Relaxed surfaces of CuZn2AlSe4 (I-42m)

Miller indices refer to the conventional cell with roughly a = 5.7 Å, c = 11.3 Å. A slab's termination, or an adsorbate's site, needn't be the most stable one. Unless it was free, the lattice is the bulk crystal's, which may come from another functional.

A (102) slab with H added as an adsorbate (4 Al, 4 Cu, 1 H, 16 Se and 8 Zn atoms, net moment 0.9 μB), relaxed in r2SCAN with the first 16 atoms held:
33
Lattice="5.6326 0 0 0 15.8729 0 0 0 20.1539" pbc="T T F"
Se 4.163 11.852 5.536
Se 4.228 7.877 5.601
Se 4.261 3.902 5.744
Se 4.133 15.759 5.724
Zn 3.109 9.792 6.332
Zn 3.089 1.984 6.437
Cu 3.172 5.932 6.368
Al 3.192 13.721 6.447
Cu 5.368 11.885 7.628
Zn 5.431 7.844 7.667
Zn 5.572 15.856 7.694
Al 5.45 4.018 7.78
Se 1.308 5.888 7.847
Se 1.261 9.923 7.87
Se 1.316 13.804 7.877
Se 1.249 2.001 7.953
Se 4.033 11.858 9.704
Se 4.183 15.84 9.748
Se 4.095 3.879 9.78
Se 4.094 7.914 9.804
Al 2.647 9.861 9.867
Cu 2.675 1.879 9.965
Zn 2.624 5.905 9.981
Zn 2.674 13.948 10.005
Zn 0.322 3.761 11.343
Cu 0.329 7.839 11.274
Zn 0.229 11.898 11.25
Se 1.36 9.881 11.85
Al 5.488 15.832 11.826
Se 1.405 1.786 11.989
Se 1.277 5.852 11.959
Se 1.314 13.874 11.975
H 4.426 15.767 12.992

A (102) slab with H added as an adsorbate (4 Al, 4 Cu, 1 H, 16 Se and 8 Zn atoms, net moment 1 μB), relaxed in r2SCAN with the first 16 atoms held:
33
Lattice="5.6326 0 0 0 15.8729 0 0 0 20.1539" pbc="T T F"
Se 4.163 11.852 5.536
Se 4.228 7.877 5.601
Se 4.261 3.902 5.744
Se 4.133 15.759 5.724
Zn 3.109 9.792 6.332
Zn 3.089 1.984 6.437
Cu 3.172 5.932 6.368
Al 3.192 13.721 6.447
Cu 5.368 11.885 7.628
Zn 5.431 7.844 7.667
Zn 5.572 15.856 7.694
Al 5.45 4.018 7.78
Se 1.308 5.888 7.847
Se 1.261 9.923 7.87
Se 1.316 13.804 7.877
Se 1.249 2.001 7.953
Se 4.164 11.832 9.739
Se 4.05 3.893 9.768
Se 4.092 7.954 9.814
Se 4.141 15.842 9.779
Al 2.645 9.962 9.88
Cu 2.61 1.889 10.002
Zn 2.628 5.96 9.981
Zn 2.711 13.743 9.993
Al 0.37 0.005 11.241
Zn 0.266 3.901 11.297
Cu 0.314 7.975 11.318
Se 1.326 9.975 11.825
Se 1.254 5.932 11.954
Zn 5.357 11.92 12.012
Se 1.346 13.906 11.959
Se 1.354 1.929 12.078
H 4.399 11.9 13.215

A (102) slab with H added as an adsorbate (4 Al, 4 Cu, 1 H, 16 Se and 8 Zn atoms, net moment 1 μB), relaxed in HSE06+D4 with the first 16 atoms held:
33
Lattice="5.6326 0 0 0 15.8729 0 0 0 20.1539" pbc="T T F"
Se 4.163 11.852 5.536
Se 4.228 7.877 5.601
Se 4.261 3.902 5.744
Se 4.133 15.759 5.724
Zn 3.109 9.792 6.332
Zn 3.089 1.984 6.437
Cu 3.172 5.932 6.368
Al 3.192 13.721 6.447
Cu 5.368 11.885 7.628
Zn 5.431 7.844 7.667
Zn 5.572 15.856 7.694
Al 5.45 4.018 7.78
Se 1.308 5.888 7.847
Se 1.261 9.923 7.87
Se 1.316 13.804 7.877
Se 1.249 2.001 7.953
Se 4 11.868 9.684
Se 4.203 15.836 9.742
Se 4.079 3.877 9.762
Se 4.078 7.929 9.797
Al 2.643 9.889 9.835
Zn 2.639 5.887 9.918
Cu 2.638 1.831 9.967
Zn 2.663 13.983 9.983
Zn 0.195 11.931 11.21
Zn 0.277 3.63 11.306
Cu 0.3 7.89 11.282
Se 1.142 5.839 11.823
Se 1.357 9.918 11.817
Al 5.478 15.826 11.816
Se 1.413 1.751 12.043
Se 1.304 13.88 11.956
H 4.399 15.735 12.965

A (102) slab (4 Al, 4 Cu, 16 Se and 8 Zn atoms), relaxed in HSE06+D4 with the first 16 atoms held:
32
Lattice="5.6326 0 0 0 15.8729 0 0 0 20.1539" pbc="T T F"
Se 4.163 11.852 5.536
Se 4.228 7.877 5.601
Se 4.261 3.902 5.744
Se 4.133 15.759 5.724
Zn 3.109 9.792 6.332
Zn 3.089 1.984 6.437
Cu 3.172 5.932 6.368
Al 3.192 13.721 6.447
Cu 5.368 11.885 7.628
Zn 5.431 7.844 7.667
Zn 5.572 15.856 7.694
Al 5.45 4.018 7.78
Se 1.308 5.888 7.847
Se 1.261 9.923 7.87
Se 1.316 13.804 7.877
Se 1.249 2.001 7.953
Se 4.043 11.806 9.681
Se 4.09 3.9 9.76
Se 4.108 7.933 9.781
Al 2.631 9.797 9.847
Se 4.124 15.86 9.751
Zn 2.738 13.822 9.947
Cu 2.599 1.942 10
Zn 2.618 5.966 9.967
Al 0.333 0.054 11.198
Zn 0.25 11.799 11.19
Zn 0.298 3.993 11.305
Cu 0.33 7.859 11.279
Se 1.467 9.909 11.881
Se 1.292 13.905 11.909
Se 1.43 5.904 12.036
Se 1.334 1.91 12.08
